Relaxed surfaces of BiLu3In4Se2Te6 (R-3m)

Miller indices refer to the conventional cell with roughly a = 8.6 Å, c = 24.2 Å. A slab's termination, or an adsorbate's site, needn't be the most stable one. Unless it was free, the lattice is the bulk crystal's, which may come from another functional.

A (0001) slab (2 Bi, 8 In, 6 Lu, 4 Se and 12 Te atoms), relaxed in r2SCAN with the first 12 atoms held:
32
Lattice="8.6435 0 0 -4.3217 7.4855 0 0 0 31.2554" pbc="T T F"
Se 0 0 13.072
Te -2.103 3.776 13.409
Te 2.103 3.776 13.409
Te 0 7.419 13.409
In 2.161 1.248 15.628
In 6.483 1.248 15.628
In 0 4.99 15.628
In 4.322 4.99 15.628
Te 0 2.562 17.847
Te -2.103 6.205 17.847
Te 2.103 6.205 17.847
Se 4.322 2.495 18.183
In 1.865 3.959 8.121
In 0.039 7.122 8.121
Te 2.107 1.216 9.801
Te 6.543 1.209 9.811
Te 4.319 5.061 9.811
Se 0.021 5.002 10.259
Bi 4.371 2.524 11.525
Lu 2.198 6.259 11.645
Lu -0.009 2.451 11.668
Lu -2.204 6.253 11.668
Bi 0.029 0.017 19.551
Lu 4.31 0.054 19.671
Lu 2.201 3.705 19.671
Lu 6.44 3.718 19.663
Se 0.021 5.003 20.961
Te 2.166 1.25 21.439
Te 6.461 1.244 21.467
Te 4.307 4.973 21.467
In 1.671 5.955 23.131
In 4.275 2.468 23.308

A (0001) slab (2 Bi, 8 In, 6 Lu, 4 Se and 12 Te atoms), relaxed in r2SCAN with the first 12 atoms held:
32
Lattice="8.6435 0 0 -4.3217 7.4855 0 0 0 29.0364" pbc="T T F"
In 0 0 13.409
In 4.322 0 13.409
In -2.161 3.743 13.409
In 2.161 3.743 13.409
Te 2.103 1.214 15.628
Te 6.54 1.214 15.628
Te 4.322 5.057 15.628
Se 0 4.99 15.964
Lu 0 2.495 17.413
Bi 4.322 2.495 17.413
Lu -2.161 6.238 17.413
Lu 2.161 6.238 17.413
Te 4.322 0.096 7.934
Te 2.244 3.695 7.934
Te 6.4 3.695 7.934
Se 0 0 8.515
Bi 0 4.99 9.32
Lu 2.166 1.25 9.676
Lu 6.478 1.25 9.676
Lu 4.322 4.985 9.676
Se 4.322 2.495 11.327
Te 0 2.427 11.6
Te -2.22 6.272 11.6
Te 2.22 6.272 11.6
Se 0 0 18.917
Te -2.087 3.786 19.404
Te 2.087 3.786 19.404
Te 0 7.4 19.404
In 1.857 1.072 21.106
In 6.787 1.072 21.106
In 4.322 5.341 21.106
In 0 4.99 21.427
